Relaxed structures from a DFT study of Sb on Al's site in Al7BN8 (Cm)

They can include metastable forms and reference structures, such as a clean host or a free molecule. Learned potentials proposed many of the starting structures, and made any amorphous part.

A periodic cell (Al41B6N48Sb, charge -3, net moment 1 μB), relaxed in HSE06:
96
Lattice="9.7657 0 0.0055 4.8829 -9.1373 0.0027 -0.0177 0 -10.5579" pbc="T T T"
Al 4.967 -6.113 -10.504
Al 9.809 -6.133 -10.505
N 8.042 -3.051 -10.525
Al 9.909 -3.054 -10.522
Al 4.875 -3.042 -10.548
Al 5.168 -0.011 -10.547
N 10.624 -7.636 -9.654
Al 12.526 -7.591 -9.652
N 5.591 -1.585 -9.656
Al 2.56 -1.519 -9.711
N 4.716 -7.703 -9.589
Al 2.493 -4.578 -9.64
Al 7.413 -4.577 -9.624
N 10.392 -4.577 -9.615
N 5.497 -4.548 -9.632
Al 7.427 -1.563 -9.65
N 10.426 -1.488 -9.643
Sb 7.546 -7.301 -9.409
N 3.179 -1.805 -8.03
Al 9.833 -7.603 -7.908
Al 4.955 -4.566 -7.856
Al 9.811 -4.564 -7.858
Al 4.976 -1.569 -7.911
Al 4.885 -7.568 -7.798
N 3.036 -4.79 -7.777
N 7.991 -1.56 -7.805
Al 9.925 -1.49 -7.846
N 7.917 -4.289 -7.727
N 12.745 -7.451 -7.634
N 7.986 -7.84 -7.239
Al 12.231 -9.119 -6.964
N 5.544 -6.063 -6.961
N 10.575 -6.077 -6.993
B 12.204 -6.123 -6.984
Al 7.401 -6.024 -7.011
Al 2.514 -3.133 -7.027
N 5.746 -3.041 -6.995
B 7.363 -3.021 -6.977
N 10.434 -3.04 -6.988
N 5.516 -0.038 -7.019
N 5.725 -9.081 -6.898
B 7.22 -8.818 -6.566
N 7.863 -2.987 -5.4
Al 9.721 -9.119 -5.309
Al 4.865 -6.068 -5.259
Al 9.864 -6.079 -5.264
N 12.74 -6.078 -5.339
N 3.115 -3.049 -5.273
Al 4.989 -3.022 -5.274
Al 9.755 -3.041 -5.285
Al 4.956 -9.125 -5.183
N 12.865 -9.127 -5.221
N 7.991 -6.019 -5.228
N 2.923 -0.027 -5.199
N 10.359 -7.631 -4.376
N 5.478 -4.559 -4.354
Al 2.486 -4.533 -4.368
Al 7.354 -4.528 -4.401
N 10.376 -4.531 -4.358
N 5.465 -1.481 -4.362
Al 7.347 -1.479 -4.358
N 5.489 -7.564 -4.332
Al 12.242 -7.626 -4.348
Al 7.371 -7.509 -4.315
Al 2.456 -1.608 -4.321
N 10.349 -1.555 -4.336
Al 9.851 -7.599 -2.581
N 7.915 -4.611 -2.622
Al 9.825 -4.583 -2.574
Al 4.953 -4.548 -2.567
N 3.042 -4.426 -2.554
Al 4.936 -1.532 -2.572
Al 9.843 -1.517 -2.557
N 12.827 -7.732 -2.531
Al 4.965 -7.604 -2.55
N 7.939 -7.459 -2.536
N 3.024 -1.679 -2.53
N 7.93 -1.411 -2.547
B 7.389 -5.987 -1.787
N 5.741 -0.007 -1.799
N 5.578 -9.13 -1.714
Al 7.427 -9.115 -1.694
N 5.715 -6.072 -1.724
N 10.448 -6.092 -1.739
Al 12.27 -6.078 -1.724
B 2.479 -3.061 -1.723
N 10.591 -3.053 -1.734
N 5.556 -3.038 -1.716
Al 7.4 -3.041 -1.687
B 7.347 -0.058 -1.734
N 7.997 -5.84 -0.439
N 7.85 -0.11 -0.254
N 2.993 -3.075 -0.204
N 3.34 -0.131 -0.085
N 12.875 -5.991 -0.037
Al 9.726 -0.048 -0.018

A periodic cell (Al41B6N48Sb, charge -4), relaxed in HSE06:
96
Lattice="9.7657 0 0.0055 4.8829 -9.1373 0.0027 -0.0177 0 -10.5579" pbc="T T T"
Al 4.944 -6.136 -10.55
N 8.092 -9.059 -10.488
N 7.993 -3.077 -10.521
Al 9.868 -3.033 -10.528
Al 5.123 -0.006 -10.53
N 10.53 -7.614 -9.658
Al 12.483 -7.583 -9.7
Al 2.481 -4.558 -9.701
N 4.66 -7.708 -9.626
N 5.521 -4.592 -9.648
Al 7.435 -4.616 -9.633
N 10.374 -4.563 -9.639
N 5.459 -1.597 -9.609
Al 7.332 -1.614 -9.622
N 10.376 -1.479 -9.63
Al 2.497 -1.421 -9.598
Sb 7.467 -7.3 -9.486
Al 9.861 -7.626 -7.886
N 3.051 -4.677 -7.874
Al 4.968 -4.609 -7.87
Al 9.789 -4.579 -7.876
Al 4.863 -7.617 -7.829
N 7.917 -1.613 -7.79
Al 4.935 -1.532 -7.832
Al 9.834 -1.528 -7.848
N 12.704 -7.466 -7.717
N 7.888 -4.321 -7.734
N 3.024 -1.443 -7.745
N 8.004 -7.968 -7.475
N 5.554 -6.12 -6.987
Al 7.422 -6.117 -7.041
N 10.551 -6.08 -7.029
B 12.194 -6.144 -7.02
Al 2.496 -3.107 -6.968
N 5.69 -3.053 -7.003
N 10.417 -3.061 -7.001
B 7.348 -3.031 -6.982
N 0.806 -0.021 -6.985
N 5.547 -0.033 -6.981
Al 12.251 -9.11 -6.937
B 2.492 -0.071 -6.877
N 12.712 -6.077 -5.568
N 7.866 -3.01 -5.413
N 8.017 -6.089 -5.275
Al 9.905 -6.096 -5.264
Al 4.983 -3.056 -5.255
Al 9.772 -3.063 -5.276
N 2.976 -0.085 -5.295
Al 4.88 -0.005 -5.267
N 12.888 -9.106 -5.204
Al 4.824 -6.102 -5.242
N 3.111 -3.097 -5.225
Al 0.112 -0.013 -5.24
N 5.509 -7.614 -4.365
Al 7.381 -7.596 -4.381
N 10.401 -7.642 -4.376
N 5.504 -4.584 -4.378
Al 7.37 -4.582 -4.425
N 10.401 -4.551 -4.367
Al 7.367 -1.481 -4.351
Al 12.325 -7.521 -4.269
Al 2.556 -4.668 -4.277
Al 2.481 -1.612 -4.301
N 10.365 -1.568 -4.338
N 5.482 -1.517 -4.347
Al 4.857 -7.56 -2.595
Al 9.88 -7.613 -2.595
N 7.956 -7.472 -2.573
N 7.942 -4.655 -2.638
Al 4.852 -4.638 -2.604
Al 9.869 -4.572 -2.587
Al 4.921 -1.575 -2.565
Al 9.813 -1.492 -2.563
N 3.013 -1.562 -2.467
N 7.905 -1.496 -2.535
N 12.744 -7.991 -2.416
N 2.977 -4.175 -2.432
Al 12.355 -6.072 -1.924
N 10.493 -6.094 -1.783
B 7.411 -6.031 -1.834
N 5.66 -0.059 -1.763
N 5.535 -9.102 -1.709
Al 7.38 -9.041 -1.668
N 5.767 -6.099 -1.727
N 5.527 -3.098 -1.722
Al 7.371 -3.108 -1.709
N 10.555 -2.999 -1.711
B 2.452 -2.949 -1.689
B 7.309 -0.114 -1.715
N 8.05 -5.909 -0.471
N 7.756 -0.174 -0.184
N 12.844 -5.977 -0.122
N 2.983 -2.946 -0.08
Al 9.883 -6.1 -0.024
Al 4.879 -3.086 0
Al 9.638 -0.06 -0.037

A periodic cell (Al41B6N48Sb, charge +2), relaxed in DD-RSH-CAM:
96
Lattice="9.7657 0 0.0055 4.8829 -9.1373 0.0027 -0.0177 0 -10.5579" pbc="T T T"
N 12.871 -6.101 -10.533
N 8.016 -3.036 -10.536
Al 9.892 -3.044 -10.539
N 5.428 -7.634 -9.636
Sb 7.404 -7.637 -9.628
N 10.329 -7.591 -9.635
Al 12.237 -7.585 -9.64
Al 2.492 -4.604 -9.636
N 5.493 -4.554 -9.635
N 10.382 -4.578 -9.624
Al 7.364 -4.47 -9.609
Al 2.475 -1.564 -9.632
N 5.486 -1.562 -9.63
Al 7.367 -1.563 -9.629
N 10.372 -1.487 -9.633
Al 4.901 -7.606 -7.797
Al 9.932 -7.61 -7.819
N 12.779 -7.499 -7.801
N 3.039 -4.702 -7.797
Al 4.951 -4.579 -7.85
Al 9.843 -4.548 -7.846
N 7.923 -4.435 -7.791
N 7.915 -1.658 -7.793
Al 4.957 -1.516 -7.848
Al 9.828 -1.545 -7.848
N 3.026 -1.389 -7.794
N 7.968 -7.714 -7.727
N 5.545 -6.099 -6.997
N 10.601 -6.073 -6.999
B 12.219 -6.07 -6.975
Al 2.496 -3.061 -6.97
N 5.708 -3.048 -7.014
B 7.331 -3.031 -6.981
N 10.428 -3.042 -6.988
N 0.826 -0.004 -7.016
N 5.544 -0.007 -6.989
Al 7.38 -0.021 -6.969
Al 7.373 -6.026 -6.933
B 2.428 -0.09 -6.936
N 12.744 -6.094 -5.404
N 7.859 -3.047 -5.402
N 2.972 -0.017 -5.416
Al 4.874 -6.091 -5.271
N 3.139 -3.054 -5.258
Al 5.015 -3.05 -5.257
Al 9.759 -3.046 -5.274
Al 4.881 -0.011 -5.274
N 8.019 -0.003 -5.255
N 8.023 -6.092 -5.242
Al 9.902 -6.086 -5.242
Al 0.124 -0.008 -5.246
Al 12.256 -7.653 -4.372
N 5.497 -7.593 -4.36
Al 7.371 -7.586 -4.38
N 10.372 -7.644 -4.36
N 5.499 -4.598 -4.36
Al 7.375 -4.596 -4.367
Al 2.494 -4.538 -4.37
N 10.378 -4.54 -4.353
Al 2.491 -1.579 -4.37
N 10.381 -1.551 -4.352
N 5.497 -1.503 -4.362
Al 7.377 -1.491 -4.367
Al 4.952 -7.635 -2.59
Al 9.849 -7.603 -2.586
Al 9.85 -4.582 -2.583
Al 4.957 -4.549 -2.591
Al 4.967 -1.548 -2.592
Al 9.841 -1.521 -2.582
N 12.804 -7.754 -2.519
N 7.916 -7.485 -2.515
N 7.917 -4.718 -2.514
N 3.041 -4.443 -2.519
N 3.045 -1.664 -2.525
N 7.925 -1.394 -2.517
B 7.323 -6.081 -1.823
Al 2.491 -0.03 -1.771
N 5.716 -0.004 -1.757
B 7.34 -0.004 -1.751
N 5.718 -6.096 -1.741
N 10.436 -6.094 -1.723
Al 12.272 -6.098 -1.716
B 2.458 -3.065 -1.73
N 5.551 -3.05 -1.715
Al 7.385 -3.044 -1.701
N 10.597 -3.05 -1.732
N 0.664 -0.001 -1.71
N 7.919 -6.028 -0.127
N 2.993 -3.06 -0.123
N 7.84 0.001 -0.111
Al 9.851 -6.055 -0.006
Al 4.974 -6.047 -0.012
Al 4.89 -3.052 -0.006
N 3.176 -0.074 -0.019
Al 5.115 -0.029 0
Al 9.717 -0.046 -0.025

A periodic cell (Al41B6N48Sb, charge +1, net moment 1 μB), relaxed in DD-RSH-CAM:
96
Lattice="9.7657 0 0.0055 4.8829 -9.1373 0.0027 -0.0177 0 -10.5579" pbc="T T T"
N 8.007 -9.131 -10.526
N 12.861 -6.092 -10.535
N 8.009 -3.031 -10.539
Al 9.886 -3.039 -10.536
Al 5.054 -0.008 -10.544
N 5.407 -7.641 -9.644
N 10.329 -7.579 -9.627
Al 12.235 -7.581 -9.641
Al 2.486 -4.597 -9.637
N 5.492 -4.557 -9.644
N 10.374 -4.581 -9.632
Al 7.376 -4.51 -9.641
N 5.477 -1.551 -9.633
Al 7.361 -1.56 -9.637
Al 2.478 -1.521 -9.619
N 10.371 -1.488 -9.631
Sb 7.422 -7.487 -9.546
Al 4.961 -4.593 -7.857
Al 9.835 -4.561 -7.852
Al 4.902 -7.622 -7.809
Al 9.909 -7.642 -7.802
N 12.775 -7.506 -7.798
N 3.04 -4.714 -7.796
N 7.921 -4.429 -7.79
N 7.918 -1.661 -7.801
Al 4.955 -1.529 -7.847
Al 9.835 -1.55 -7.847
N 3.035 -1.423 -7.781
N 7.978 -7.868 -7.571
N 5.549 -6.114 -7.005
Al 7.387 -6.079 -6.964
N 10.597 -6.088 -7.003
B 12.218 -6.085 -6.981
Al 2.499 -3.07 -6.968
N 5.709 -3.058 -7.017
N 10.429 -3.056 -6.992
B 7.34 -3.042 -6.991
N 0.822 -0.018 -7.006
N 5.558 -0.033 -6.975
Al 7.387 -0.031 -6.967
B 2.463 -0.073 -6.914
N 12.749 -6.101 -5.405
N 7.862 -3.042 -5.413
N 2.974 -0.05 -5.355
Al 4.881 -6.101 -5.28
N 8.018 -6.093 -5.251
Al 5.013 -3.053 -5.26
Al 9.761 -3.053 -5.279
Al 4.877 -0.023 -5.264
N 8.023 -0.009 -5.251
Al 9.895 -6.094 -5.248
N 3.137 -3.059 -5.249
Al 0.13 -0.017 -5.247
Al 12.259 -7.657 -4.371
N 5.498 -7.599 -4.364
Al 7.376 -7.593 -4.379
N 10.378 -7.649 -4.366
N 5.494 -4.601 -4.371
Al 7.372 -4.592 -4.395
Al 2.498 -4.546 -4.37
N 10.387 -4.547 -4.364
N 5.5 -1.513 -4.351
Al 7.379 -1.495 -4.365
Al 2.489 -1.589 -4.342
N 10.375 -1.564 -4.345
Al 4.957 -7.627 -2.593
Al 9.845 -7.6 -2.593
N 7.921 -4.67 -2.575
Al 9.846 -4.572 -2.597
Al 4.96 -4.547 -2.596
Al 4.964 -1.543 -2.58
Al 9.839 -1.514 -2.575
N 12.806 -7.749 -2.52
N 7.923 -7.485 -2.541
N 3.045 -4.434 -2.518
N 3.042 -1.654 -2.497
N 7.922 -1.385 -2.514
N 5.706 -6.087 -1.756
B 7.351 -6.047 -1.821
N 5.546 -9.133 -1.71
Al 7.377 -9.133 -1.734
N 10.589 -9.134 -1.742
N 10.446 -6.088 -1.745
Al 12.275 -6.091 -1.721
B 2.459 -3.049 -1.718
N 5.55 -3.048 -1.714
Al 7.387 -3.04 -1.709
N 10.596 -3.046 -1.73
B 7.338 -0.001 -1.738
N 7.925 -5.959 -0.332
N 12.724 -9.133 -0.114
N 2.99 -3.042 -0.115
Al 4.97 -6.056 -0.018
Al 9.828 -6.052 -0.034
Al 4.889 -3.049 -0.004
Al 9.728 -0.036 -0.019

A periodic cell (Al41B6N48Sb), relaxed in DD-RSH-CAM:
96
Lattice="9.7657 0 0.0055 4.8829 -9.1373 0.0027 -0.0177 0 -10.5579" pbc="T T T"
Al 4.878 -3.051 -10.551
N 8.006 -9.085 -10.493
Al 9.922 -9.134 -10.525
N 12.867 -6.089 -10.529
N 8.008 -3.044 -10.529
Al 9.883 -3.04 -10.523
N 5.411 -7.631 -9.631
N 10.344 -7.58 -9.618
Al 12.238 -7.579 -9.632
Al 2.482 -4.596 -9.629
N 5.495 -4.559 -9.64
Al 7.394 -4.561 -9.627
N 10.367 -4.588 -9.626
Al 7.367 -1.565 -9.633
Al 2.486 -1.487 -9.6
N 5.48 -1.548 -9.628
N 10.375 -1.49 -9.622
Sb 7.433 -7.397 -9.488
Al 4.971 -4.598 -7.854
Al 9.871 -7.662 -7.794
Al 4.914 -7.634 -7.803
N 12.781 -7.506 -7.786
N 3.04 -4.726 -7.787
Al 9.821 -4.562 -7.845
N 7.913 -4.364 -7.751
N 7.922 -1.643 -7.799
Al 9.836 -1.551 -7.837
N 3.045 -1.461 -7.766
Al 4.957 -1.538 -7.839
N 7.96 -7.967 -7.523
N 5.554 -6.12 -7.003
Al 7.405 -6.099 -7.019
N 10.592 -6.099 -7.003
B 12.219 -6.096 -6.984
Al 2.502 -3.085 -6.957
N 5.706 -3.059 -7.007
N 10.433 -3.061 -6.982
B 7.356 -3.046 -6.988
N 0.813 -0.036 -6.983
N 5.564 -0.044 -6.963
Al 7.391 -0.028 -6.959
B 2.489 -0.087 -6.88
N 12.753 -6.106 -5.399
N 7.866 -3.028 -5.404
Al 4.889 -6.104 -5.283
N 8.016 -6.097 -5.273
Al 9.89 -6.099 -5.25
Al 5.01 -3.051 -5.256
Al 9.763 -3.056 -5.271
N 2.977 -0.079 -5.311
Al 4.877 -0.029 -5.253
N 3.134 -3.062 -5.231
Al 0.129 -0.025 -5.236
N 8.021 -0.012 -5.236
N 10.384 -7.651 -4.363
Al 12.262 -7.657 -4.365
N 5.498 -7.603 -4.364
Al 7.379 -7.599 -4.391
Al 2.501 -4.554 -4.364
N 5.492 -4.601 -4.374
Al 7.372 -4.59 -4.421
N 10.393 -4.554 -4.363
Al 7.38 -1.497 -4.35
Al 2.487 -1.597 -4.309
N 10.372 -1.571 -4.326
N 5.501 -1.518 -4.333
Al 4.961 -7.621 -2.591
Al 9.846 -7.598 -2.592
N 7.93 -7.486 -2.571
N 7.926 -4.643 -2.618
Al 9.846 -4.569 -2.596
Al 4.96 -4.545 -2.597
Al 4.964 -1.539 -2.562
Al 9.839 -1.509 -2.557
N 12.808 -7.746 -2.514
N 3.045 -4.43 -2.513
N 3.041 -1.649 -2.464
N 7.922 -1.38 -2.498
N 5.694 -6.078 -1.774
B 7.375 -6.027 -1.842
N 5.55 -9.126 -1.705
Al 7.384 -9.1 -1.702
N 10.591 -9.131 -1.729
N 10.452 -6.085 -1.747
Al 12.28 -6.087 -1.711
B 2.462 -3.033 -1.696
N 5.552 -3.049 -1.707
Al 7.39 -3.048 -1.703
N 10.597 -3.043 -1.718
B 7.346 -0.001 -1.719
N 7.912 -5.958 -0.426
N 12.74 -9.132 -0.109
N 2.992 -3.031 -0.1
Al 4.983 -6.059 -0.02
Al 9.797 -6.058 -0.039
Al 9.753 -0.021 -0.003

A periodic cell (Al41B6N48Sb, charge -1, net moment 1 μB), relaxed in DD-RSH-CAM:
96
Lattice="9.7657 0 0.0055 4.8829 -9.1373 0.0027 -0.0177 0 -10.5579" pbc="T T T"
N 8.089 -9.106 -10.522
Al 10.006 -9.131 -10.532
Al 4.889 -6.106 -10.54
N 8.003 -3.054 -10.541
Al 9.878 -3.041 -10.532
N 5.498 -4.584 -9.653
Al 7.401 -4.577 -9.661
N 4.698 -7.692 -9.617
N 10.462 -7.592 -9.628
Al 12.46 -7.578 -9.643
Al 2.46 -4.56 -9.633
N 10.36 -4.566 -9.621
N 5.471 -1.579 -9.627
Al 7.341 -1.59 -9.649
Al 2.498 -1.465 -9.63
N 10.381 -1.484 -9.648
Sb 7.407 -7.417 -9.52
Al 4.964 -4.606 -7.868
Al 9.813 -4.559 -7.852
Al 9.847 -1.521 -7.863
Al 4.845 -7.616 -7.813
Al 9.933 -7.644 -7.829
N 3.043 -4.693 -7.799
N 7.902 -4.388 -7.77
N 7.929 -1.627 -7.82
Al 4.951 -1.535 -7.848
N 3.038 -1.426 -7.78
N 12.705 -7.455 -7.66
N 8.054 -7.905 -7.518
N 5.549 -6.12 -6.999
Al 7.404 -6.119 -7.006
N 10.574 -6.07 -6.986
B 12.189 -6.123 -6.952
Al 2.495 -3.064 -6.98
N 5.701 -3.065 -7.016
B 7.339 -3.062 -7
N 10.421 -3.042 -6.998
N 5.563 -0.054 -6.97
N 0.826 0 -7.002
Al 7.378 -0.018 -6.951
B 2.504 -0.038 -6.909
N 12.743 -6.087 -5.363
N 7.857 -3.037 -5.422
Al 4.877 -6.102 -5.279
N 8.001 -6.09 -5.258
Al 9.875 -6.094 -5.25
N 3.124 -3.052 -5.251
Al 4.999 -3.056 -5.265
Al 9.756 -3.048 -5.287
N 2.972 -0.057 -5.32
Al 4.869 -0.021 -5.273
Al 0.132 -0.013 -5.25
N 8.022 -0.016 -5.233
Al 12.262 -7.654 -4.359
N 5.495 -7.598 -4.355
Al 7.373 -7.591 -4.376
N 10.378 -7.65 -4.375
N 5.485 -4.599 -4.366
Al 7.362 -4.589 -4.413
Al 2.489 -4.536 -4.365
N 10.376 -4.54 -4.367
N 5.489 -1.521 -4.352
Al 7.368 -1.504 -4.37
Al 2.482 -1.586 -4.331
N 10.37 -1.564 -4.344
Al 4.961 -7.625 -2.573
Al 9.839 -7.606 -2.601
N 7.924 -7.488 -2.556
Al 4.961 -4.563 -2.58
N 7.914 -4.649 -2.611
Al 9.83 -4.576 -2.595
Al 4.943 -1.55 -2.579
Al 9.836 -1.515 -2.573
N 12.813 -7.742 -2.525
N 3.044 -4.412 -2.534
N 3.027 -1.649 -2.491
N 7.916 -1.414 -2.541
N 10.447 -6.093 -1.777
B 7.394 -6.036 -1.801
N 5.687 -0.011 -1.778
Al 7.391 -9.111 -1.691
N 5.709 -6.094 -1.726
Al 12.263 -6.075 -1.745
N 5.545 -3.052 -1.713
Al 7.385 -3.052 -1.712
B 2.458 -3.035 -1.712
N 10.588 -3.048 -1.73
B 7.307 -0.054 -1.731
N 0.666 -0.002 -1.701
N 8.023 -5.932 -0.405
N 7.757 -0.1 -0.211
N 2.986 -3.011 -0.119
Al 9.873 -6.082 -0.021
N 12.804 -5.988 -0.029
Al 4.883 -3.069 0.003
Al 9.643 -0.056 -0.027

A periodic cell (Al41B6N48Sb, charge -2), relaxed in DD-RSH-CAM:
96
Lattice="9.7657 0 0.0055 4.8829 -9.1373 0.0027 -0.0177 0 -10.5579" pbc="T T T"
Al 4.871 -3.08 -10.551
N 8.116 -9.078 -10.512
Al 10.026 -9.133 -10.532
Al 4.933 -6.145 -10.52
Al 9.817 -6.102 -10.543
N 8.009 -3.063 -10.539
Al 9.884 -3.046 -10.529
Al 7.346 -1.595 -9.653
N 4.631 -7.722 -9.601
N 10.534 -7.615 -9.636
Al 12.477 -7.578 -9.64
Al 2.467 -4.564 -9.635
N 5.512 -4.589 -9.65
Al 7.428 -4.6 -9.645
N 10.368 -4.567 -9.622
N 5.476 -1.589 -9.626
N 10.391 -1.488 -9.647
Al 2.509 -1.438 -9.627
Sb 7.471 -7.33 -9.501
Al 9.871 -7.627 -7.867
Al 4.972 -4.602 -7.87
Al 9.79 -4.573 -7.86
Al 9.841 -1.525 -7.863
Al 4.865 -7.622 -7.817
N 3.048 -4.692 -7.796
N 7.925 -1.602 -7.822
Al 4.946 -1.527 -7.848
N 3.034 -1.444 -7.775
N 7.888 -4.327 -7.745
N 12.718 -7.44 -7.632
N 8.009 -7.959 -7.487
Al 7.425 -6.117 -7.053
Al 12.249 -9.131 -6.952
N 5.56 -6.117 -7.004
N 10.571 -6.075 -6.988
B 12.189 -6.131 -6.951
Al 2.489 -3.074 -6.981
N 5.691 -3.052 -7.01
N 10.415 -3.051 -6.999
B 7.34 -3.042 -6.998
N 0.813 -0.019 -6.987
N 5.549 -0.036 -6.979
B 2.485 -0.058 -6.894
N 7.854 -3.021 -5.419
Al 4.879 -6.102 -5.288
N 7.999 -6.088 -5.278
Al 9.872 -6.096 -5.257
N 12.744 -6.082 -5.35
Al 4.988 -3.052 -5.266
Al 9.752 -3.051 -5.287
N 2.967 -0.072 -5.3
Al 4.862 -0.016 -5.28
N 3.113 -3.054 -5.245
Al 0.119 -0.018 -5.247
N 8.01 -0.014 -5.229
N 5.491 -7.601 -4.362
Al 7.371 -7.593 -4.393
N 10.376 -7.648 -4.375
Al 12.26 -7.65 -4.355
N 5.481 -4.597 -4.373
Al 7.359 -4.583 -4.437
Al 2.485 -4.539 -4.357
N 10.374 -4.544 -4.364
N 5.482 -1.518 -4.352
Al 7.362 -1.504 -4.368
Al 2.477 -1.588 -4.316
N 10.366 -1.568 -4.339
Al 4.96 -7.626 -2.576
Al 9.839 -7.604 -2.598
N 7.924 -7.488 -2.579
Al 4.957 -4.567 -2.581
N 7.911 -4.636 -2.646
Al 9.825 -4.585 -2.587
Al 4.94 -1.551 -2.575
Al 9.836 -1.517 -2.568
N 12.815 -7.743 -2.527
N 3.042 -4.409 -2.531
N 3.026 -1.646 -2.48
N 7.917 -1.423 -2.548
N 10.447 -6.098 -1.76
B 7.386 -6.027 -1.834
N 5.691 -0.016 -1.786
Al 7.399 -9.091 -1.671
N 5.704 -6.096 -1.743
Al 12.265 -6.076 -1.73
N 5.547 -3.055 -1.714
Al 7.388 -3.061 -1.712
N 10.588 -3.05 -1.728
B 2.461 -3.03 -1.703
B 7.312 -0.069 -1.731
N 0.671 -0.002 -1.701
N 8.011 -5.906 -0.477
N 7.765 -0.129 -0.236
N 2.99 -3.002 -0.116
N 12.833 -5.978 -0.031
Al 9.647 -0.06 -0.023

A periodic cell (Al41B6N48Sb, charge -3, net moment 1 μB), relaxed in DD-RSH-CAM:
96
Lattice="9.7657 0 0.0055 4.8829 -9.1373 0.0027 -0.0177 0 -10.5579" pbc="T T T"
Al 4.876 -3.041 -10.55
Al 4.96 -6.111 -10.502
Al 9.811 -6.132 -10.507
N 8.041 -3.055 -10.525
Al 9.908 -3.052 -10.522
Al 5.168 -0.013 -10.548
N 10.627 -7.639 -9.657
Al 12.528 -7.591 -9.655
N 5.594 -1.584 -9.66
Al 7.426 -1.566 -9.654
Al 2.56 -1.53 -9.717
N 4.704 -7.7 -9.589
Al 2.491 -4.579 -9.644
Al 7.408 -4.579 -9.624
N 10.391 -4.575 -9.616
N 5.492 -4.547 -9.632
N 10.424 -1.486 -9.643
Sb 7.582 -7.295 -9.403
N 3.195 -1.841 -8.053
Al 9.832 -7.603 -7.91
Al 4.953 -4.568 -7.854
Al 9.812 -4.562 -7.859
Al 4.981 -1.575 -7.915
Al 4.877 -7.563 -7.801
N 3.032 -4.793 -7.777
N 7.991 -1.554 -7.808
Al 9.924 -1.49 -7.846
N 7.918 -4.294 -7.724
N 12.74 -7.455 -7.63
N 7.98 -7.833 -7.227
Al 12.226 -9.12 -6.961
N 5.539 -6.063 -6.958
N 10.572 -6.078 -6.993
B 12.203 -6.127 -6.988
Al 7.395 -6.024 -7.002
Al 2.516 -3.138 -7.03
N 5.747 -3.043 -6.994
B 7.362 -3.03 -6.971
N 10.437 -3.039 -6.989
N 5.51 -0.038 -7.019
N 5.722 -9.074 -6.893
B 7.211 -8.8 -6.55
N 7.868 -2.989 -5.397
Al 9.722 -9.119 -5.307
Al 4.864 -6.066 -5.256
Al 9.864 -6.077 -5.264
N 12.742 -6.078 -5.335
N 3.116 -3.048 -5.275
Al 4.99 -3.023 -5.273
Al 9.759 -3.037 -5.285
Al 4.954 -9.122 -5.18
N 12.863 -9.127 -5.219
N 7.99 -6.017 -5.222
N 2.923 -0.02 -5.195
N 10.358 -7.629 -4.375
N 5.48 -4.558 -4.353
Al 2.485 -4.532 -4.371
Al 7.355 -4.528 -4.396
N 10.376 -4.53 -4.36
N 5.466 -1.483 -4.364
Al 7.347 -1.479 -4.359
N 5.487 -7.562 -4.329
Al 12.242 -7.624 -4.349
Al 7.368 -7.505 -4.307
Al 2.457 -1.605 -4.325
N 10.35 -1.551 -4.335
Al 9.853 -7.599 -2.581
N 7.918 -4.605 -2.619
Al 9.828 -4.58 -2.577
Al 4.953 -4.545 -2.569
N 3.042 -4.429 -2.559
Al 4.938 -1.533 -2.575
Al 9.845 -1.514 -2.557
N 12.826 -7.726 -2.533
Al 4.964 -7.603 -2.547
N 7.942 -7.464 -2.535
N 3.026 -1.679 -2.537
N 7.932 -1.413 -2.55
B 7.391 -5.985 -1.784
N 5.742 -0.008 -1.798
N 5.578 -9.129 -1.712
Al 7.425 -9.119 -1.694
N 5.713 -6.069 -1.724
N 10.446 -6.09 -1.741
Al 12.266 -6.075 -1.724
B 2.481 -3.064 -1.726
N 10.59 -3.051 -1.733
N 5.557 -3.037 -1.717
Al 7.398 -3.038 -1.686
B 7.347 -0.063 -1.732
N 8.001 -5.837 -0.442
N 7.853 -0.115 -0.257
N 2.994 -3.078 -0.211
N 3.343 -0.147 -0.093
N 12.871 -5.991 -0.039
Al 9.723 -0.042 -0.016
